Relaxed surfaces of ZrHf (P4/mmm)

Miller indices refer to the conventional cell with roughly a = 3.2 Å, c = 4.5 Å. A slab's termination, or an adsorbate's site, needn't be the most stable one. Unless it was free, the lattice is the bulk crystal's, which may come from another functional.

A (001) slab (3 Hf and 3 Zr atoms), relaxed in r2SCAN+rVV10 with the first 2 atoms held:
6
Lattice="3.1739 0 0 0 3.1739 0 0 0 26.2291" pbc="T T F"
Hf 1.587 1.587 11.992
Zr 0 0 14.237
Hf 1.587 1.587 7.639
Zr 0 0 9.704
Hf 1.587 1.587 16.535
Zr 0 0 18.609

A (110) slab (7 Hf and 7 Zr atoms), relaxed in r2SCAN+rVV10:
14
Lattice="4.4886 0 0 0 4.4917 0 0 0 28.4658" pbc="T T F"
Zr 0 0 7.574
Hf 2.244 2.246 7.628
Zr 2.244 0 9.672
Hf 0 2.246 9.662
Zr 0 0 11.967
Hf 2.244 2.246 11.997
Zr 2.244 0 14.233
Hf 0 2.246 14.233
Zr 0 0 16.499
Hf 2.244 2.246 16.469
Zr 2.244 0 18.793
Hf 0 2.246 18.803
Hf 2.244 2.246 20.837
Zr 0 0 20.892

A (101) slab (6 Hf and 6 Zr atoms), relaxed in r2SCAN+rVV10:
12
Lattice="3.1739 0 0 0 5.4999 0 0 0 27.9604" pbc="T T F"
Zr 0 0.068 7.631
Hf 1.587 2.693 7.608
Zr 0 3.676 10.033
Hf 1.587 0.919 10.091
Zr 0 1.833 12.7
Hf 1.587 4.572 12.683
Zr 0 0.009 15.26
Hf 1.587 2.77 15.278
Hf 1.587 0.922 17.87
Zr 0 3.666 17.928
Zr 0 1.773 20.329
Hf 1.587 4.649 20.352

A (213) slab (15 Hf and 15 Zr atoms), relaxed in r2SCAN+rVV10:
30
Lattice="6.35 0 0 1.5864 6.9175 0 0 0 29.4212" pbc="T T F"
Zr 0.035 0.08 7.661
Hf 3.182 0.059 7.707
Zr 6.383 4.445 8.57
Hf 3.18 4.496 8.581
Hf 1.582 1.757 9.614
Zr 4.801 1.77 9.616
Hf 1.589 6.163 10.599
Zr 4.783 6.161 10.626
Zr 3.186 3.645 11.573
Hf 6.362 3.655 11.59
Zr 1.596 1.078 12.665
Hf 4.77 1.084 12.654
Zr 1.595 5.447 13.686
Hf 4.764 5.447 13.684
Hf 3.179 2.912 14.711
Zr 6.354 2.912 14.711
Hf 1.595 0.376 15.737
Zr 4.763 0.376 15.735
Hf 1.589 4.739 16.767
Zr 4.763 4.745 16.756
Zr 3.172 2.178 17.848
Hf 6.347 2.168 17.832
Zr 3.162 6.579 18.796
Hf 6.356 6.578 18.822
Zr 1.557 4.053 19.806
Hf 4.776 4.066 19.807
Hf 3.179 1.328 20.84
Zr 6.326 1.379 20.852
Hf 3.177 5.764 21.714
Zr 6.323 5.744 21.76

A (312) slab (15 Hf and 15 Zr atoms), relaxed in r2SCAN+rVV10:
30
Lattice="6.35 0 0 0.0043 7.7763 0 0 0 27.8287" pbc="T T F"
Zr 6.351 7.749 7.713
Hf 3.173 7.75 7.728
Zr 4.736 2.428 8.368
Hf 1.603 2.451 8.415
Hf 0.007 5.231 9.439
Zr 3.165 5.195 9.41
Zr 1.589 7.76 10.305
Hf 4.764 7.769 10.289
Zr 6.341 2.593 11.03
Hf 3.178 2.595 11.057
Hf 1.595 5.161 12.063
Zr 4.757 5.175 12.07
Zr 3.176 7.763 13.014
Hf 6.352 7.768 13.01
Zr 1.586 2.59 13.914
Hf 4.761 2.59 13.914
Hf 3.175 5.188 14.819
Zr 6.351 5.193 14.815
Hf 1.578 0.02 15.765
Zr 4.766 0.005 15.759
Zr 3.182 2.588 16.798
Hf 6.345 2.585 16.772
Zr 1.588 5.196 17.523
Hf 4.763 5.187 17.54
Hf 3.171 7.725 18.39
Zr 0.013 7.761 18.418
Hf 1.57 2.729 19.413
Zr 4.787 2.752 19.46
Hf 0.004 5.206 20.1
Zr 3.177 5.207 20.116

A (211) slab (22 Hf and 22 Zr atoms), relaxed in r2SCAN+rVV10:
44
Lattice="6.35 0 0 -3.1686 10.5296 0 0 0 29.888" pbc="T T F"
Hf 0.008 10.448 7.772
Zr 3.186 10.456 7.754
Hf 1.598 2.246 8.811
Zr 4.759 2.233 8.758
Zr 0.006 7.702 9.001
Hf 3.182 7.745 9.03
Zr 3.154 4.801 10.233
Hf -0.008 4.792 10.278
Zr -1.575 10.019 10.333
Hf 1.59 10.031 10.308
Zr 0 1.946 11.414
Hf 3.188 1.976 11.411
Hf -1.582 7.164 11.544
Zr 1.59 7.178 11.545
Hf 1.598 4.313 12.864
Zr 4.75 4.32 12.875
Zr -0.005 9.529 12.981
Hf 3.179 9.52 13.013
Zr 1.581 1.444 14.19
Hf 4.76 1.451 14.202
Hf 0.003 6.707 14.299
Zr 3.181 6.691 14.305
Zr -0.004 3.835 15.583
Hf 3.174 3.819 15.589
Hf -1.582 9.074 15.686
Zr 1.596 9.082 15.698
Hf -0.002 1.006 16.875
Zr 3.182 0.997 16.907
Zr -1.573 6.206 17.013
Hf 1.58 6.213 17.024
Zr 1.588 3.348 18.342
Hf 4.759 3.362 18.344
Hf -0.011 8.549 18.477
Zr 3.177 8.58 18.474
Hf 1.588 0.494 19.58
Zr 4.752 0.507 19.555
Hf 3.185 5.734 19.61
Zr 0.023 5.724 19.655
Hf -0.005 2.781 20.857
Zr 3.171 2.823 20.887
Zr -1.582 8.292 21.13
Hf 1.579 8.28 21.076
Zr -0.009 0.07 22.134
Hf 3.169 0.077 22.116

A (112) slab (10 Hf and 10 Zr atoms), relaxed in r2SCAN+rVV10:
20
Lattice="4.4886 0 0 0 6.35 0 0 0 29.2875" pbc="T T F"
Zr 0 0.028 7.617
Hf 0 3.151 7.666
Hf 2.244 1.577 9.066
Zr 2.244 4.782 9.094
Hf 0 0.004 10.672
Zr 0 3.184 10.675
Zr 2.244 1.598 12.278
Hf 2.244 4.769 12.264
Zr 0 0.006 13.856
Hf 0 3.178 13.856
Hf 2.244 1.594 15.432
Zr 2.244 4.766 15.431
Hf 0 0.004 17.024
Zr 0 3.174 17.009
Zr 2.244 1.588 18.613
Hf 2.244 4.768 18.615
Hf 0 3.195 20.222
Zr 0 6.34 20.194
Hf 2.244 1.622 21.622
Zr 2.244 4.744 21.671

A (320) slab (30 Hf and 30 Zr atoms), relaxed in r2SCAN+rVV10:
60
Lattice="4.4917 0 0 0 22.8875 0 0 0 28.2043" pbc="T T F"
Hf 2.246 22.505 7.659
Zr 0 1.743 8.11
Zr 0 13.352 8.055
Hf 2.246 3.926 8.545
Hf 2.246 15.421 8.613
Zr 0 6.15 8.883
Zr 0 17.64 8.958
Hf 2.246 8.339 9.357
Hf 2.246 19.848 9.398
Zr 0 21.977 9.611
Zr 0 10.587 9.706
Hf 2.246 1.33 10.128
Hf 2.246 12.781 10.066
Zr 0 3.558 10.562
Zr 0 15.02 10.606
Hf 2.246 5.741 10.957
Hf 2.246 17.203 11.025
Zr 0 7.903 11.382
Zr 0 19.386 11.475
Hf 2.246 10.097 11.809
Hf 2.246 21.561 11.903
Zr 0 0.864 12.289
Zr 0 12.28 12.251
Hf 2.246 14.512 12.748
Hf 2.246 3.082 12.801
Zr 0 5.31 13.207
Zr 0 16.748 13.255
Hf 2.246 7.486 13.652
Hf 2.246 18.956 13.711
Zr 0 9.672 14.048
Zr 0 21.138 14.156
Hf 2.246 11.854 14.493
Hf 2.246 0.437 14.552
Zr 0 14.062 14.949
Zr 0 2.613 14.998
Hf 2.246 4.84 15.403
Hf 2.246 16.298 15.457
Zr 0 7.059 15.915
Zr 0 18.53 15.953
Hf 2.246 9.249 16.302
Hf 2.246 20.713 16.395
Zr 0 11.425 16.729
Zr 0 0.02 16.822
Hf 2.246 2.181 17.247
Hf 2.246 13.607 17.179
Zr 0 4.364 17.642
Zr 0 15.79 17.599
Hf 2.246 6.592 18.077
Hf 2.246 18.029 18.139
Zr 0 20.223 18.498
Zr 0 8.833 18.593
Hf 2.246 10.962 18.806
Hf 2.246 22.471 18.847
Zr 0 13.17 19.247
Zr 0 1.773 19.322
Hf 2.246 15.389 19.591
Hf 2.246 3.996 19.659
Zr 0 6.18 20.095
Zr 0 17.458 20.149
Hf 2.246 8.305 20.546

A (213) slab (30 Hf and 30 Zr atoms), relaxed in r2SCAN+rVV10:
60
Lattice="6.35 0 0 3.1729 13.8351 0 0 0 30.4513" pbc="T T F"
Zr 6.38 0.171 7.721
Hf 3.165 0.16 7.76
Zr 7.955 11.438 8.623
Hf 4.761 11.515 8.593
Hf 3.169 4.291 8.701
Zr 6.382 4.316 8.656
Hf 3.127 8.737 9.568
Zr 6.44 8.682 9.555
Hf 1.582 1.858 9.663
Zr 4.791 1.853 9.66
Hf 1.585 6.118 10.593
Zr 4.793 6.124 10.597
Hf 3.179 13.105 10.631
Zr 6.366 13.118 10.654
Zr 4.787 10.497 11.469
Hf 7.943 10.535 11.534
Zr 3.186 3.647 11.679
Hf 6.356 3.653 11.676
Zr 3.177 8.007 12.563
Hf 6.366 8.013 12.578
Zr 1.596 1.084 12.747
Hf 4.77 1.093 12.722
Zr 1.597 5.46 13.706
Hf 4.766 5.473 13.667
Zr 3.184 12.363 13.686
Hf 6.343 12.364 13.691
Hf 4.761 9.817 14.66
Zr 7.946 9.823 14.69
Hf 3.178 2.918 14.753
Zr 6.359 2.918 14.751
Hf 3.181 7.274 15.698
Zr 6.349 7.274 15.7
Hf 1.597 0.375 15.792
Zr 4.763 0.368 15.761
Zr 4.762 4.732 16.746
Hf 1.593 4.719 16.785
Hf 3.189 11.663 16.76
Zr 6.348 11.664 16.765
Zr 4.762 9.108 17.704
Hf 7.939 9.099 17.729
Zr 3.182 2.185 17.888
Hf 6.343 2.179 17.874
Zr 3.173 6.545 18.773
Hf 6.353 6.539 18.776
Hf 7.939 13.492 18.917
Zr 4.744 13.53 18.982
Zr 3.166 10.909 19.797
Hf 6.353 10.922 19.821
Zr 1.565 4.068 19.855
Hf 4.773 4.074 19.859
Hf 4.777 8.334 20.789
Zr 7.918 8.339 20.791
Hf 3.232 1.455 20.883
Zr 6.268 1.51 20.897
Hf 3.19 5.901 21.751
Zr 6.327 5.876 21.795
Zr 7.927 12.589 21.828
Hf 4.77 12.512 21.858
Hf 3.194 10.032 22.692
Zr 6.329 10.021 22.73

A (113) slab (12 Hf and 12 Zr atoms), relaxed in r2SCAN+rVV10 with the first 10 atoms held:
24
Lattice="4.4886 0 0 2.2443 8.0936 0 0 0 29.3233" pbc="T T F"
Zr 4.489 4.985 11.859
Hf 2.244 0.005 12.482
Zr 2.244 3.118 13.105
Hf 2.244 6.232 13.728
Zr 4.489 1.251 14.35
Hf 4.489 4.365 14.973
Zr 4.489 7.478 15.596
Hf 2.244 2.498 16.219
Zr 2.244 5.611 16.841
Hf 4.489 0.631 17.464
Hf 2.244 7.382 7.726
Zr 4.489 2.392 8.171
Hf 4.489 5.629 8.914
Zr 2.244 0.623 9.328
Hf 2.244 3.696 9.916
Zr 2.244 6.83 10.623
Hf 4.489 1.885 11.19
Zr 4.489 3.744 18.107
Hf 4.489 6.892 18.7
Zr 2.244 1.901 19.371
Hf 2.244 5.004 19.998
Zr 2.244 8.049 20.424
Hf 4.489 3.264 21.089
Zr 4.489 6.254 21.628

A (223) slab (30 Hf and 30 Zr atoms), relaxed in r2SCAN+rVV10:
60
Lattice="4.4886 0 0 0 22.4528 0 0 0 28.4691" pbc="T T F"
Hf 0 0.54 7.787
Zr 0 19.938 8.048
Zr 2.244 8.652 8.165
Hf 0 16.676 8.501
Hf 2.244 5.522 8.564
Zr 0 13.603 8.837
Zr 2.244 2.261 9.064
Hf 2.244 21.609 9.272
Hf 0 10.293 9.493
Zr 0 7.243 9.72
Zr 2.244 18.498 9.72
Hf 2.244 15.297 10.094
Hf 0 4.115 10.228
Zr 2.244 12.197 10.496
Zr 0 0.982 10.736
Hf 2.244 9.047 11.127
Hf 0 20.253 11.081
Zr 0 17.094 11.463
Zr 2.244 5.875 11.567
Hf 0 13.921 11.884
Hf 2.244 2.74 12.077
Zr 0 10.804 12.475
Zr 2.244 22.045 12.494
Hf 2.244 18.891 12.85
Hf 0 7.638 12.893
Zr 2.244 15.717 13.265
Zr 0 4.521 13.386
Hf 2.244 12.597 13.686
Hf 0 1.359 13.879
Zr 2.244 9.437 14.235
Zr 0 20.663 14.235
Hf 0 17.514 14.59
Hf 2.244 6.276 14.783
Zr 0 14.352 15.083
Zr 2.244 3.156 15.204
Hf 0 11.235 15.576
Hf 2.244 22.435 15.619
Zr 0 8.07 15.994
Zr 2.244 19.281 15.976
Hf 2.244 16.133 16.393
Hf 0 4.953 16.585
Zr 2.244 12.998 16.902
Zr 0 1.779 17.007
Hf 2.244 9.826 17.342
Hf 0 21.073 17.388
Zr 0 17.891 17.733
Zr 2.244 6.676 17.973
Hf 0 14.758 18.241
Hf 2.244 3.576 18.375
Zr 2.244 0.375 18.749
Zr 0 11.63 18.75
Hf 0 8.581 18.976
Hf 2.244 19.717 19.197
Zr 2.244 16.612 19.405
Zr 0 5.271 19.632
Hf 2.244 13.351 19.905
Hf 0 2.197 19.968
Zr 2.244 10.222 20.304
Zr 0 21.388 20.421
Hf 0 18.333 20.682

A (214) slab (15 Hf and 15 Zr atoms), relaxed in r2SCAN+rVV10 with the first 12 atoms held:
30
Lattice="7.0971 0 0 2.8388 7.2396 0 0 0 27.7695" pbc="T T F"
Zr 2.839 1.666 11.463
Hf 6.387 5.842 11.903
Zr 7.097 2.779 12.344
Hf 3.549 6.956 12.784
Zr 4.258 3.892 13.224
Hf 4.968 0.829 13.665
Zr 8.517 5.006 14.105
Hf 2.129 1.942 14.545
Zr 5.678 6.119 14.986
Hf 6.387 3.056 15.426
Zr 2.839 7.232 15.866
Hf 3.549 4.169 16.307
Hf 6.432 0.332 7.788
Zr 2.899 4.578 8.086
Hf 3.559 1.379 8.508
Zr 7.123 5.602 8.794
Hf 7.851 2.516 9.382
Zr 4.287 6.685 9.743
Hf 4.899 3.613 10.105
Zr 5.622 0.541 10.618
Hf 2.094 4.763 10.999
Zr 4.289 1.084 16.758
Hf 7.862 5.28 17.18
Zr 1.468 2.266 17.657
Hf 4.942 6.378 18.029
Zr 5.638 3.357 18.38
Hf 6.333 0.202 18.953
Zr 2.842 4.495 19.289
Hf 3.488 1.233 19.643
Zr 7.017 5.541 20.024
